Relaxed structures from a DFT study of the Si vacancy at the Si core of the basal 90° Shockley partial in SiC (P63mc)

They can include metastable forms and reference structures, such as a clean host or a free molecule. Learned potentials proposed many of the starting structures, and made any amorphous part.

The defect in the dipole's cell (C448Si447, charge +1, net moment 1 μB), relaxed in r2SCAN:
895
Lattice="19.5527 -20.1928 -1.5565 17.7566 20.1928 1.5522 0 0 12.3107" pbc="T T T"
Si 8.974 -2.383 -0.185
C 8.889 -5.499 -0.064
C 17.554 -17.967 -0.009
Si 19.351 -17.344 -0.005
C 19.442 -15.452 -0.007
Si 15.934 -14.793 -0.005
Si 21.234 -14.827 -0.009
C 15.967 -12.904 -0.007
C 21.277 -12.924 -0.012
Si 14.207 -12.267 -0.01
Si 19.508 -12.29 -0.011
Si 24.849 -12.316 -0.02
C 14.205 -10.396 -0.013
C 19.519 -10.397 -0.012
C 24.864 -10.404 -0.015
Si 12.431 -9.781 -0.015
Si 17.742 -9.766 -0.012
Si 23.084 -9.76 -0.012
Si 28.432 -9.771 -0.017
C 12.414 -7.909 -0.02
C 17.723 -7.872 -0.012
C 23.079 -7.846 -0.011
C 28.441 -7.842 -0.012
Si 8.883 -7.346 -0.037
Si 14.174 -7.277 -0.013
Si 19.493 -7.242 -0.011
Si 24.863 -7.203 -0.011
Si 30.234 -7.221 -0.013
C 14.135 -5.401 -0.01
C 19.444 -5.351 -0.01
C 24.842 -5.286 -0.009
C 30.261 -5.309 -0.011
Si 10.645 -4.883 -0.02
Si 5.403 -4.809 -0.021
Si 15.881 -4.746 -0.008
Si 21.209 -4.71 -0.013
Si 32.076 -4.701 -0.004
Si 26.633 -4.613 0.013
C 10.654 -3.053 -0.009
C 5.482 -2.923 -0.017
C 15.785 -2.855 -0.001
C 21.103 -2.813 -0.018
C 32.156 -2.795 0
Si 13.997 -2.252 0.002
Si 3.779 -2.238 0.014
Si 19.283 -2.201 -0.01
Si 24.699 -2.118 -0.009
Si 30.375 -2.139 -0.004
C 13.799 -0.365 0.027
C 19.087 -0.314 -0.01
C 35.969 -0.304 0
C 26.606 -2.655 0.05
C 4.04 -0.346 0.075
Si 5.923 0.243 0.125
Si 11.999 0.229 0.072
Si 27.274 0.556 0.423
Si 9.408 0.205 1.203
C 8.068 -3.024 1.362
Si 25.14 0.536 1.401
C 8.969 2.094 1.413
C 20.211 -17.981 1.539
Si 22.025 -17.365 1.54
C 22.109 -15.469 1.532
C 16.8 -15.431 1.533
Si 23.912 -14.856 1.523
Si 18.578 -14.808 1.531
C 13.325 -12.873 1.53
C 18.619 -12.912 1.529
C 23.948 -12.944 1.522
Si 16.856 -12.278 1.528
Si 22.174 -12.299 1.526
C 11.55 -10.399 1.525
C 16.86 -10.395 1.527
C 22.189 -10.398 1.526
C 27.538 -10.416 1.521
Si 9.774 -9.796 1.52
Si 15.086 -9.77 1.526
Si 20.408 -9.764 1.528
Si 25.759 -9.763 1.524
C 9.765 -7.934 1.509
C 15.066 -7.888 1.525
C 20.394 -7.862 1.528
C 25.762 -7.838 1.527
Si 11.531 -7.317 1.525
Si 16.828 -7.254 1.528
Si 22.171 -7.228 1.527
Si 27.548 -7.198 1.528
C 6.253 -5.452 1.516
C 11.511 -5.458 1.529
C 16.78 -5.368 1.53
C 22.128 -5.33 1.527
C 27.556 -5.274 1.535
Si 8.027 -4.872 1.456
Si 13.246 -4.783 1.529
Si 18.535 -4.725 1.53
Si 23.902 -4.678 1.523
Si 29.382 -4.671 1.537
C 2.875 -2.869 1.544
C 13.174 -2.893 1.541
C 18.429 -2.831 1.532
C 23.803 -2.777 1.513
C 29.452 -2.774 1.548
Si 6.367 -2.356 1.528
Si 11.399 -2.309 1.526
Si 16.624 -2.216 1.54
Si 21.966 -2.178 1.518
Si 33.102 -2.179 1.542
C 21.752 -0.292 1.499
C 33.316 -0.283 1.521
Si 19.935 0.328 1.523
Si 35.129 0.335 1.536
C 14.398 2.177 1.549
C 19.749 2.218 1.532
C 24.927 2.386 1.542
Si 5.172 2.793 1.547
Si 10.757 2.755 1.515
Si 16.17 2.819 1.543
Si 21.488 2.864 1.526
C 5.241 4.694 1.537
C 10.691 4.657 1.531
C 16.079 4.71 1.54
C 21.409 4.747 1.535
Si 7.052 5.303 1.509
Si 12.474 5.312 1.538
Si 17.848 5.353 1.538
Si 23.153 5.41 1.538
Si 28.426 5.478 1.549
C 7.074 7.224 1.526
C 12.446 7.222 1.54
C 17.805 7.248 1.54
C 23.124 7.287 1.539
C 28.427 7.337 1.542
Si 10.655 7.848 1.537
Si 16.017 7.868 1.541
Si 21.345 7.89 1.539
Si 26.653 7.931 1.542
C 10.658 9.766 1.542
C 16.008 9.763 1.543
C 21.329 9.767 1.54
C 26.644 9.788 1.534
Si 14.229 10.399 1.543
Si 19.557 10.397 1.542
Si 24.866 10.391 1.536
C 14.247 12.308 1.547
C 19.569 12.288 1.545
C 24.865 12.256 1.534
Si 16.035 12.929 1.548
Si 21.344 12.902 1.542
C 21.383 14.783 1.544
Si 27.67 -2.101 1.597
C 11.161 -0.42 1.593
C 1.32 -0.317 1.557
C 16.419 -0.33 1.557
Si 3.135 0.301 1.572
Si 14.588 0.285 1.582
Si 29.943 0.391 1.569
C 3.338 2.192 1.555
C 30.083 2.29 1.57
Si 31.852 2.898 1.556
Si 26.66 3.026 1.591
C 31.916 4.783 1.55
C 26.664 4.872 1.569
C 16.085 14.825 1.552
Si 17.881 15.45 1.552
C 17.985 17.348 1.559
Si 16.233 17.993 1.558
C 6.738 -0.521 1.761
C 28.204 -0.249 1.785
C 8.273 -0.525 2.472
Si 8.806 -2.354 2.905
Si 8.882 -7.333 3.044
C 8.878 -5.474 3.019
Si 10.618 -4.826 3.049
C 26.569 -2.71 3.048
Si 24.69 -2.126 3.03
C 24.407 -0.239 2.978
Si 22.58 0.36 3.03
Si 7.939 2.716 2.973
C 7.951 4.638 3.026
C 17.556 -17.964 3.079
Si 19.351 -17.342 3.078
C 19.442 -15.449 3.072
Si 15.949 -14.775 3.071
Si 21.233 -14.825 3.07
C 15.975 -12.892 3.069
C 21.277 -12.923 3.066
Si 14.21 -12.266 3.069
Si 19.508 -12.289 3.068
Si 24.851 -12.318 3.058
C 14.208 -10.396 3.066
C 19.519 -10.397 3.067
C 24.864 -10.405 3.063
Si 12.434 -9.785 3.063
Si 17.742 -9.765 3.067
Si 23.083 -9.762 3.065
Si 28.432 -9.769 3.062
C 12.42 -7.919 3.059
C 17.723 -7.872 3.067
C 23.076 -7.85 3.066
C 28.44 -7.839 3.069
Si 14.177 -7.278 3.063
Si 19.493 -7.242 3.067
Si 24.857 -7.209 3.065
Si 30.232 -7.216 3.077
C 14.138 -5.402 3.064
C 19.444 -5.35 3.068
C 24.832 -5.295 3.063
C 30.257 -5.297 3.089
Si 5.404 -4.815 3.066
Si 15.881 -4.744 3.069
Si 21.21 -4.708 3.066
Si 32.08 -4.702 3.081
Si 26.62 -4.64 3.06
C 5.487 -2.937 3.075
C 10.575 -2.932 3.056
C 15.782 -2.851 3.076
C 21.106 -2.81 3.064
C 32.166 -2.803 3.092
Si 3.773 -2.247 3.084
Si 13.988 -2.246 3.084
Si 19.286 -2.2 3.07
Si 30.399 -2.119 3.09
C 13.716 -0.365 3.139
C 3.957 -0.349 3.116
C 19.099 -0.313 3.07
C 35.969 -0.301 3.09
C 30.792 -0.243 3.081
Si 5.756 0.24 3.15
Si 0.48 0.321 3.102
Si 17.28 0.311 3.084
Si 32.546 0.365 3.088
C 6.059 2.129 3.07
C 11.671 2.119 3.086
C 17.092 2.203 3.079
C 22.367 2.245 3.071
C 32.703 2.258 3.088
C 27.536 2.395 3.12
Si 13.464 2.78 3.089
Si 18.846 2.84 3.074
Si 24.074 2.939 3.078
Si 34.477 2.873 3.085
Si 29.287 3.018 3.09
C 13.384 4.678 3.079
C 18.755 4.727 3.076
C 24.036 4.808 3.088
C 29.301 4.865 3.082
Si 9.758 5.274 3.065
Si 15.165 5.332 3.08
Si 20.511 5.373 3.075
Si 31.072 5.449 3.085
Si 25.779 5.474 3.09
C 9.757 7.203 3.075
C 15.127 7.235 3.08
C 20.47 7.261 3.078
C 25.769 7.331 3.083
Si 7.976 7.855 3.069
Si 13.336 7.856 3.081
Si 18.687 7.878 3.079
Si 23.993 7.914 3.08
Si 29.313 7.935 3.08
C 13.333 9.763 3.083
C 18.673 9.764 3.081
C 23.982 9.777 3.077
Si 11.553 10.41 3.083
Si 16.898 10.398 3.082
Si 22.209 10.396 3.079
C 11.567 12.333 3.088
C 16.915 12.297 3.086
C 22.214 12.274 3.08
Si 13.363 12.945 3.088
Si 18.695 12.919 3.085
Si 23.988 12.874 3.073
C 13.405 14.846 3.093
C 18.745 14.809 3.089
Si 20.531 15.429 3.086
Si 15.213 15.465 3.093
C 15.312 17.365 3.099
Si 18.895 17.979 3.1
Si 11.83 0.22 3.187
Si 27.858 0.586 3.384
Si 8.336 0.213 4.295
C 8.054 -3.003 4.496
Si 29.963 0.567 4.544
C 8.795 2.08 4.503
C 20.207 -17.98 4.618
Si 22.021 -17.362 4.618
C 22.107 -15.467 4.608
C 16.793 -15.434 4.612
Si 23.911 -14.854 4.599
Si 18.575 -14.81 4.612
C 13.324 -12.877 4.607
C 18.618 -12.914 4.608
C 23.948 -12.943 4.598
Si 16.855 -12.278 4.609
Si 22.173 -12.3 4.604
C 11.55 -10.401 4.602
C 16.859 -10.395 4.608
C 22.188 -10.399 4.605
C 27.537 -10.416 4.599
Si 9.774 -9.798 4.596
Si 15.086 -9.769 4.606
Si 20.408 -9.764 4.606
Si 25.758 -9.763 4.602
C 9.767 -7.937 4.582
C 15.065 -7.886 4.604
C 20.395 -7.861 4.606
C 25.759 -7.838 4.605
Si 11.53 -7.315 4.588
Si 16.828 -7.254 4.606
Si 22.171 -7.228 4.605
Si 27.542 -7.193 4.607
C 6.254 -5.458 4.598
C 11.51 -5.452 4.581
C 16.78 -5.368 4.608
C 22.131 -5.326 4.605
C 27.531 -5.259 4.613
Si 8.018 -4.863 4.556
Si 13.252 -4.794 4.603
Si 18.535 -4.726 4.608
Si 23.908 -4.677 4.602
Si 29.331 -4.617 4.611
C 2.877 -2.863 4.626
C 13.188 -2.914 4.612
C 18.431 -2.831 4.61
C 23.825 -2.764 4.595
C 29.319 -2.631 4.612
Si 11.418 -2.362 4.626
Si 6.371 -2.297 4.611
Si 16.627 -2.217 4.615
Si 21.975 -2.179 4.601
Si 33.106 -2.174 4.626
Si 27.375 -2.104 4.631
C 16.434 -0.331 4.622
C 21.769 -0.291 4.596
C 26.831 -0.266 4.622
C 33.326 -0.279 4.646
Si 14.614 0.287 4.639
Si 19.937 0.329 4.61
Si 35.131 0.338 4.639
Si 25.115 0.404 4.552
C 3.351 2.187 4.64
C 14.414 2.179 4.622
C 19.745 2.217 4.616
C 24.971 2.294 4.601
C 30.147 2.412 4.622
Si 10.687 2.682 4.599
Si 5.192 2.779 4.631
Si 16.178 2.822 4.619
Si 21.482 2.865 4.61
Si 26.666 3.021 4.612
Si 31.896 2.95 4.624
C 10.657 4.616 4.61
C 5.248 4.684 4.618
C 16.083 4.711 4.618
C 21.407 4.748 4.617
C 31.939 4.819 4.622
C 26.662 4.863 4.624
Si 7.059 5.289 4.589
Si 12.456 5.292 4.615
Si 17.851 5.354 4.616
Si 23.148 5.416 4.62
Si 28.428 5.474 4.622
C 7.077 7.216 4.604
C 12.438 7.211 4.617
C 17.806 7.249 4.618
C 23.121 7.29 4.62
C 28.426 7.334 4.62
Si 10.652 7.848 4.615
Si 16.018 7.868 4.619
Si 21.343 7.892 4.618
Si 26.652 7.932 4.619
C 10.657 9.766 4.619
C 16.008 9.763 4.621
C 21.328 9.768 4.618
C 26.644 9.787 4.613
Si 14.23 10.401 4.622
Si 19.556 10.397 4.62
Si 24.867 10.393 4.614
C 14.248 12.309 4.627
C 19.568 12.288 4.623
C 24.866 12.261 4.611
Si 16.036 12.929 4.626
Si 21.343 12.901 4.62
C 16.086 14.825 4.631
C 21.382 14.782 4.623
Si 17.882 15.451 4.631
C 17.987 17.35 4.639
Si 16.235 17.994 4.64
C 6.588 -0.402 4.691
C 1.332 -0.316 4.653
Si 3.161 0.297 4.674
C 11.031 -0.533 4.836
C 9.486 -0.553 5.512
Si 8.974 -2.383 5.97
Si 15.928 -14.795 6.148
Si 21.231 -14.828 6.149
C 15.965 -12.905 6.146
C 21.276 -12.925 6.145
Si 14.206 -12.268 6.147
Si 19.506 -12.291 6.147
Si 24.849 -12.317 6.136
C 14.205 -10.396 6.144
C 19.519 -10.398 6.146
C 24.863 -10.404 6.141
Si 12.431 -9.782 6.141
Si 17.742 -9.766 6.146
Si 23.082 -9.763 6.143
Si 28.431 -9.768 6.139
C 12.414 -7.91 6.136
C 17.724 -7.872 6.146
C 23.075 -7.851 6.144
C 28.438 -7.837 6.145
Si 8.883 -7.346 6.119
Si 14.174 -7.278 6.143
Si 19.493 -7.242 6.146
Si 24.855 -7.211 6.144
Si 30.228 -7.21 6.141
C 8.889 -5.499 6.092
C 14.135 -5.401 6.146
C 19.445 -5.35 6.146
C 24.827 -5.299 6.147
C 30.247 -5.285 6.141
Si 10.645 -4.883 6.136
Si 5.404 -4.809 6.135
Si 15.881 -4.746 6.148
Si 21.211 -4.709 6.145
Si 32.065 -4.687 6.149
C 10.654 -3.053 6.146
C 5.482 -2.923 6.139
C 21.109 -2.81 6.145
C 32.13 -2.777 6.149
Si 19.286 -2.201 6.15
Si 30.34 -2.099 6.15
C 24.397 -0.252 6.146
Si 27.506 0.572 6.075
C 11.697 2.12 6.142
C 22.381 2.245 6.15
C 27.532 2.39 6.127
Si 7.95 2.72 6.092
Si 24.095 2.925 6.131
C 7.955 4.641 6.126
Si 9.759 5.278 6.144
Si 7.976 7.856 6.146
C 17.541 -17.968 6.159
Si 19.344 -17.346 6.158
C 19.438 -15.453 6.152
Si 26.613 -4.644 6.168
C 15.785 -2.855 6.154
C 26.55 -2.722 6.2
Si 13.997 -2.253 6.157
Si 3.779 -2.237 6.17
Si 24.683 -2.148 6.16
C 13.799 -0.365 6.181
C 4.04 -0.346 6.231
C 19.097 -0.314 6.155
C 35.966 -0.302 6.179
C 30.583 -0.199 6.165
Si 12 0.229 6.226
Si 0.469 0.322 6.184
Si 17.268 0.311 6.166
Si 22.565 0.363 6.152
Si 32.45 0.378 6.167
C 6.091 2.139 6.186
C 17.09 2.202 6.162
C 32.676 2.26 6.169
Si 13.476 2.792 6.152
Si 18.846 2.839 6.158
Si 34.463 2.869 6.17
Si 29.289 3.002 6.155
C 13.389 4.685 6.154
C 18.755 4.726 6.157
C 24.046 4.792 6.153
C 29.296 4.852 6.161
Si 15.167 5.336 6.155
Si 20.511 5.372 6.156
Si 31.069 5.444 6.16
Si 25.787 5.461 6.16
C 9.758 7.205 6.152
C 15.128 7.237 6.157
C 20.47 7.26 6.157
C 25.772 7.322 6.159
Si 13.336 7.855 6.155
Si 18.687 7.877 6.158
Si 23.996 7.911 6.157
Si 29.312 7.932 6.159
C 13.334 9.762 6.159
C 18.673 9.764 6.159
C 23.984 9.775 6.154
Si 11.554 10.409 6.16
Si 16.898 10.398 6.161
Si 22.21 10.394 6.156
C 11.57 12.329 6.166
C 16.915 12.298 6.165
C 22.215 12.273 6.157
Si 13.364 12.946 6.168
Si 18.696 12.92 6.163
Si 23.989 12.871 6.152
C 13.406 14.848 6.174
C 18.745 14.81 6.168
Si 20.531 15.432 6.166
Si 15.214 15.466 6.172
C 15.313 17.365 6.18
Si 18.897 17.98 6.182
Si 5.923 0.243 6.281
Si 9.408 0.204 7.358
C 8.069 -3.024 7.517
Si 8.027 -4.872 7.612
C 27.902 -0.236 7.569
C 8.969 2.094 7.568
C 20.209 -17.983 7.696
Si 22.024 -17.366 7.697
C 22.108 -15.47 7.688
C 16.781 -15.441 7.689
Si 23.912 -14.856 7.679
Si 18.566 -14.814 7.689
C 13.324 -12.881 7.685
C 18.613 -12.917 7.685
C 23.948 -12.944 7.678
Si 16.849 -12.286 7.686
Si 22.173 -12.3 7.683
C 11.55 -10.404 7.68
C 16.857 -10.401 7.684
C 22.189 -10.399 7.683
C 27.538 -10.415 7.677
Si 9.774 -9.799 7.676
Si 15.085 -9.772 7.683
Si 20.408 -9.765 7.684
Si 25.759 -9.763 7.68
C 9.766 -7.936 7.665
C 15.066 -7.89 7.681
C 20.394 -7.863 7.685
C 25.76 -7.839 7.683
Si 11.531 -7.318 7.68
Si 16.828 -7.255 7.684
Si 22.171 -7.23 7.684
Si 27.545 -7.196 7.688
C 6.254 -5.453 7.671
C 11.511 -5.459 7.684
C 16.779 -5.369 7.686
C 22.129 -5.331 7.685
C 27.547 -5.271 7.696
Si 13.245 -4.783 7.684
Si 18.535 -4.727 7.686
Si 23.904 -4.683 7.689
Si 29.361 -4.652 7.691
C 2.875 -2.869 7.7
C 13.173 -2.893 7.696
C 18.428 -2.832 7.688
C 23.811 -2.778 7.694
C 29.402 -2.739 7.695
Si 6.367 -2.356 7.683
Si 11.399 -2.309 7.681
Si 16.623 -2.217 7.695
Si 21.97 -2.184 7.69
Si 33.077 -2.173 7.698
Si 27.594 -2.08 7.693
C 11.161 -0.42 7.747
C 1.323 -0.318 7.717
C 16.416 -0.331 7.712
C 21.767 -0.294 7.695
C 33.261 -0.277 7.715
Si 3.136 0.301 7.729
Si 14.586 0.285 7.737
Si 19.937 0.328 7.697
Si 35.102 0.336 7.713
Si 29.731 0.443 7.734
Si 25.143 0.503 7.657
C 3.339 2.192 7.712
C 14.397 2.177 7.704
C 19.757 2.218 7.695
C 24.977 2.326 7.677
C 30.043 2.308 7.705
Si 5.173 2.793 7.703
Si 10.757 2.755 7.67
Si 16.169 2.82 7.699
Si 21.497 2.867 7.693
Si 31.828 2.897 7.704
Si 26.696 2.986 7.694
C 5.241 4.694 7.693
C 10.69 4.657 7.686
C 16.078 4.71 7.696
C 21.413 4.747 7.695
C 26.673 4.847 7.692
C 31.908 4.782 7.701
Si 7.052 5.303 7.665
Si 12.473 5.312 7.694
Si 17.847 5.354 7.695
Si 23.16 5.402 7.697
Si 28.432 5.468 7.702
C 7.074 7.224 7.682
C 12.445 7.223 7.695
C 17.804 7.249 7.696
C 23.127 7.28 7.696
C 28.428 7.329 7.698
Si 10.654 7.848 7.693
Si 16.016 7.868 7.697
Si 21.347 7.888 7.695
Si 26.655 7.925 7.698
C 10.657 9.767 7.697
C 16.007 9.763 7.699
C 21.331 9.765 7.695
C 26.645 9.783 7.69
Si 14.228 10.4 7.7
Si 19.558 10.397 7.698
Si 24.868 10.389 7.692
C 14.247 12.308 7.705
C 19.57 12.287 7.701
C 24.866 12.255 7.689
Si 16.036 12.93 7.705
Si 21.345 12.901 7.698
C 16.085 14.826 7.71
C 21.384 14.783 7.7
Si 17.881 15.451 7.709
C 17.984 17.349 7.718
Si 16.232 17.995 7.72
C 6.739 -0.521 7.916
C 8.274 -0.525 8.627
Si 8.806 -2.354 9.061
Si 7.939 2.716 9.128
C 17.538 -17.97 9.228
Si 19.341 -17.346 9.23
C 19.435 -15.453 9.226
Si 15.923 -14.8 9.229
Si 21.229 -14.827 9.224
C 15.964 -12.91 9.225
C 21.274 -12.925 9.221
Si 14.205 -12.273 9.226
Si 19.504 -12.292 9.223
Si 24.851 -12.318 9.214
C 14.206 -10.401 9.222
C 19.518 -10.399 9.223
C 24.865 -10.405 9.219
Si 12.433 -9.787 9.218
Si 17.741 -9.768 9.223
Si 23.084 -9.761 9.221
Si 28.431 -9.769 9.218
C 12.42 -7.92 9.213
C 17.722 -7.874 9.223
C 23.08 -7.847 9.222
C 28.439 -7.839 9.226
Si 8.882 -7.334 9.199
Si 14.176 -7.279 9.218
Si 19.492 -7.244 9.223
Si 24.863 -7.204 9.222
Si 30.231 -7.215 9.227
C 8.878 -5.475 9.174
C 14.138 -5.403 9.219
C 19.443 -5.353 9.224
C 24.844 -5.287 9.223
C 30.251 -5.298 9.234
Si 5.404 -4.815 9.221
Si 10.618 -4.827 9.204
Si 15.88 -4.745 9.225
Si 21.209 -4.713 9.223
Si 32.066 -4.694 9.232
Si 26.637 -4.614 9.234
C 5.488 -2.938 9.23
C 10.576 -2.933 9.211
C 15.78 -2.851 9.231
C 21.102 -2.817 9.223
C 32.134 -2.785 9.239
C 26.612 -2.658 9.241
Si 3.775 -2.248 9.239
Si 13.987 -2.246 9.239
Si 19.282 -2.203 9.227
Si 24.732 -2.144 9.217
Si 30.344 -2.129 9.244
C 19.085 -0.316 9.226
C 24.539 -0.25 9.207
C 35.964 -0.304 9.245
Si 17.272 0.31 9.239
Si 22.612 0.365 9.225
C 6.061 2.129 9.225
C 11.67 2.119 9.241
C 17.092 2.203 9.235
C 22.404 2.245 9.229
C 32.641 2.247 9.249
Si 13.463 2.78 9.244
Si 18.846 2.842 9.231
Si 24.124 2.919 9.249
Si 34.44 2.862 9.246
Si 29.262 2.988 9.248
C 7.952 4.638 9.182
C 13.384 4.678 9.235
C 18.755 4.728 9.232
C 24.057 4.786 9.237
C 29.298 4.852 9.243
Si 9.758 5.274 9.22
Si 15.164 5.333 9.235
Si 20.512 5.374 9.232
Si 25.803 5.442 9.246
Si 31.064 5.437 9.242
C 9.757 7.203 9.23
C 15.126 7.236 9.236
C 20.47 7.261 9.233
C 25.778 7.309 9.237
Si 7.976 7.856 9.224
Si 13.335 7.856 9.236
Si 18.687 7.878 9.234
Si 24.001 7.906 9.234
Si 29.313 7.928 9.238
C 13.332 9.764 9.238
C 18.674 9.764 9.236
C 23.986 9.771 9.231
Si 11.552 10.413 9.236
Si 16.898 10.399 9.238
Si 22.213 10.392 9.234
C 11.565 12.338 9.239
C 16.915 12.298 9.242
C 22.216 12.272 9.235
Si 18.696 12.919 9.241
Si 23.989 12.873 9.228
Si 13.36 12.951 9.241
C 18.745 14.809 9.245
C 13.397 14.856 9.245
Si 20.531 15.429 9.242
Si 15.206 15.47 9.247
C 3.961 -0.35 9.271
C 13.713 -0.365 9.294
C 30.525 -0.232 9.267
Si 5.758 0.239 9.305
Si 11.829 0.22 9.342
Si 0.477 0.319 9.258
Si 32.402 0.366 9.255
C 27.513 2.54 9.253
C 15.295 17.372 9.253
Si 18.895 17.979 9.256
Si 8.337 0.213 10.45
Si 9.774 -9.799 10.75
C 9.767 -7.938 10.737
Si 11.53 -7.316 10.743
C 11.509 -5.453 10.737
Si 8.018 -4.864 10.711
C 8.054 -3.003 10.651
C 21.75 -0.298 10.734
Si 25.375 0.442 10.735
C 8.795 2.08 10.659
Si 7.059 5.289 10.744
C 20.208 -17.981 10.766
Si 22.021 -17.363 10.769
C 22.107 -15.468 10.761
C 16.786 -15.441 10.766
Si 23.911 -14.854 10.753
Si 18.57 -14.814 10.765
C 13.322 -12.885 10.765
C 18.615 -12.917 10.763
C 23.948 -12.943 10.753
Si 16.85 -12.285 10.763
Si 22.174 -12.299 10.758
C 11.551 -10.402 10.757
C 16.857 -10.4 10.761
C 22.19 -10.397 10.76
C 27.537 -10.417 10.754
Si 15.085 -9.771 10.76
Si 20.409 -9.764 10.761
Si 25.759 -9.762 10.757
C 15.065 -7.887 10.759
C 20.396 -7.862 10.761
C 25.761 -7.837 10.761
Si 16.827 -7.255 10.761
Si 22.174 -7.227 10.761
Si 27.543 -7.19 10.765
C 6.254 -5.458 10.753
C 16.778 -5.369 10.763
C 22.134 -5.328 10.761
C 27.541 -5.256 10.775
Si 13.251 -4.794 10.758
Si 18.533 -4.727 10.763
Si 23.913 -4.675 10.76
Si 29.348 -4.638 10.773
C 2.877 -2.864 10.779
C 13.187 -2.914 10.768
C 18.426 -2.834 10.765
C 23.833 -2.772 10.753
C 29.369 -2.703 10.783
Si 11.418 -2.362 10.781
Si 6.371 -2.297 10.766
Si 16.623 -2.217 10.77
Si 21.977 -2.183 10.755
Si 33.094 -2.179 10.772
Si 27.525 -2.026 10.816
C 6.589 -0.402 10.846
C 1.337 -0.318 10.803
C 16.427 -0.331 10.776
C 33.284 -0.285 10.768
Si 3.163 0.296 10.827
Si 14.61 0.287 10.794
Si 19.93 0.327 10.755
Si 35.107 0.334 10.777
Si 29.627 0.455 10.784
C 3.353 2.186 10.794
C 14.412 2.179 10.777
C 19.752 2.218 10.765
C 25.004 2.296 10.781
C 30.019 2.304 10.798
Si 10.687 2.682 10.754
Si 5.193 2.779 10.786
Si 16.176 2.823 10.773
Si 21.493 2.866 10.765
Si 31.811 2.889 10.789
Si 26.701 2.977 10.83
C 10.657 4.616 10.765
C 5.248 4.683 10.772
C 16.083 4.712 10.772
C 21.412 4.748 10.767
C 26.677 4.846 10.798
C 31.901 4.776 10.783
Si 12.456 5.292 10.771
Si 17.849 5.355 10.771
Si 23.157 5.413 10.77
Si 28.434 5.46 10.789
C 7.077 7.216 10.759
C 12.437 7.212 10.772
C 17.805 7.25 10.773
C 23.124 7.286 10.769
C 28.43 7.325 10.779
Si 10.652 7.848 10.769
Si 16.017 7.869 10.774
Si 21.346 7.89 10.771
Si 26.656 7.922 10.775
C 10.657 9.767 10.773
C 16.008 9.764 10.776
C 21.33 9.767 10.773
C 26.645 9.78 10.767
Si 14.229 10.402 10.776
Si 19.558 10.397 10.775
Si 24.869 10.39 10.769
C 14.247 12.311 10.779
C 19.569 12.287 10.778
C 24.867 12.259 10.766
Si 16.035 12.931 10.78
Si 21.344 12.9 10.775
C 16.084 14.827 10.783
C 21.383 14.781 10.778
Si 17.881 15.452 10.784
C 17.983 17.351 10.793
Si 16.229 17.994 10.793
C 11.031 -0.532 10.992
C 27.506 -0.139 11.016
C 9.486 -0.553 11.668
C 24.384 -0.25 12.205
Si 7.95 2.72 12.247
C 30.589 -0.241 12.273
Si 0.471 0.321 12.327
Si 17.265 0.311 12.317
Si 22.585 0.353 12.255
Si 32.443 0.361 12.294
C 6.091 2.139 12.342
C 11.697 2.12 12.297
C 17.089 2.202 12.313
C 22.382 2.243 12.294
C 32.659 2.246 12.318
Si 13.476 2.792 12.307
Si 18.845 2.84 12.307
Si 24.093 2.937 12.301
Si 34.451 2.863 12.318
C 7.955 4.641 12.281
C 13.389 4.685 12.31
C 18.755 4.727 12.308
C 24.043 4.804 12.303
C 29.292 4.833 12.332
Si 9.759 5.278 12.3
Si 15.167 5.336 12.31
Si 20.512 5.373 12.308
Si 31.058 5.43 12.324
Si 25.79 5.458 12.326
C 9.758 7.205 12.307
C 15.128 7.237 12.312
C 20.47 7.261 12.31
C 25.774 7.32 12.315
Si 7.976 7.856 12.301
Si 13.336 7.855 12.31
Si 18.687 7.878 12.312
Si 23.997 7.909 12.31
Si 29.313 7.931 12.315
C 13.334 9.761 12.313
C 18.673 9.765 12.314
C 23.984 9.774 12.308
Si 11.555 10.408 12.313
Si 16.898 10.399 12.315
Si 22.211 10.394 12.311
C 11.571 12.326 12.317
C 16.914 12.298 12.318
C 22.215 12.272 12.313
Si 13.363 12.946 12.319
Si 18.696 12.92 12.318
Si 23.989 12.87 12.307
C 13.404 14.849 12.322
C 18.745 14.81 12.321
Si 20.531 15.432 12.32
Si 15.211 15.466 12.324
C 15.306 17.367 12.329
Si 18.897 17.979 12.335
C 27.511 2.388 12.408
Si 29.249 2.967 12.357
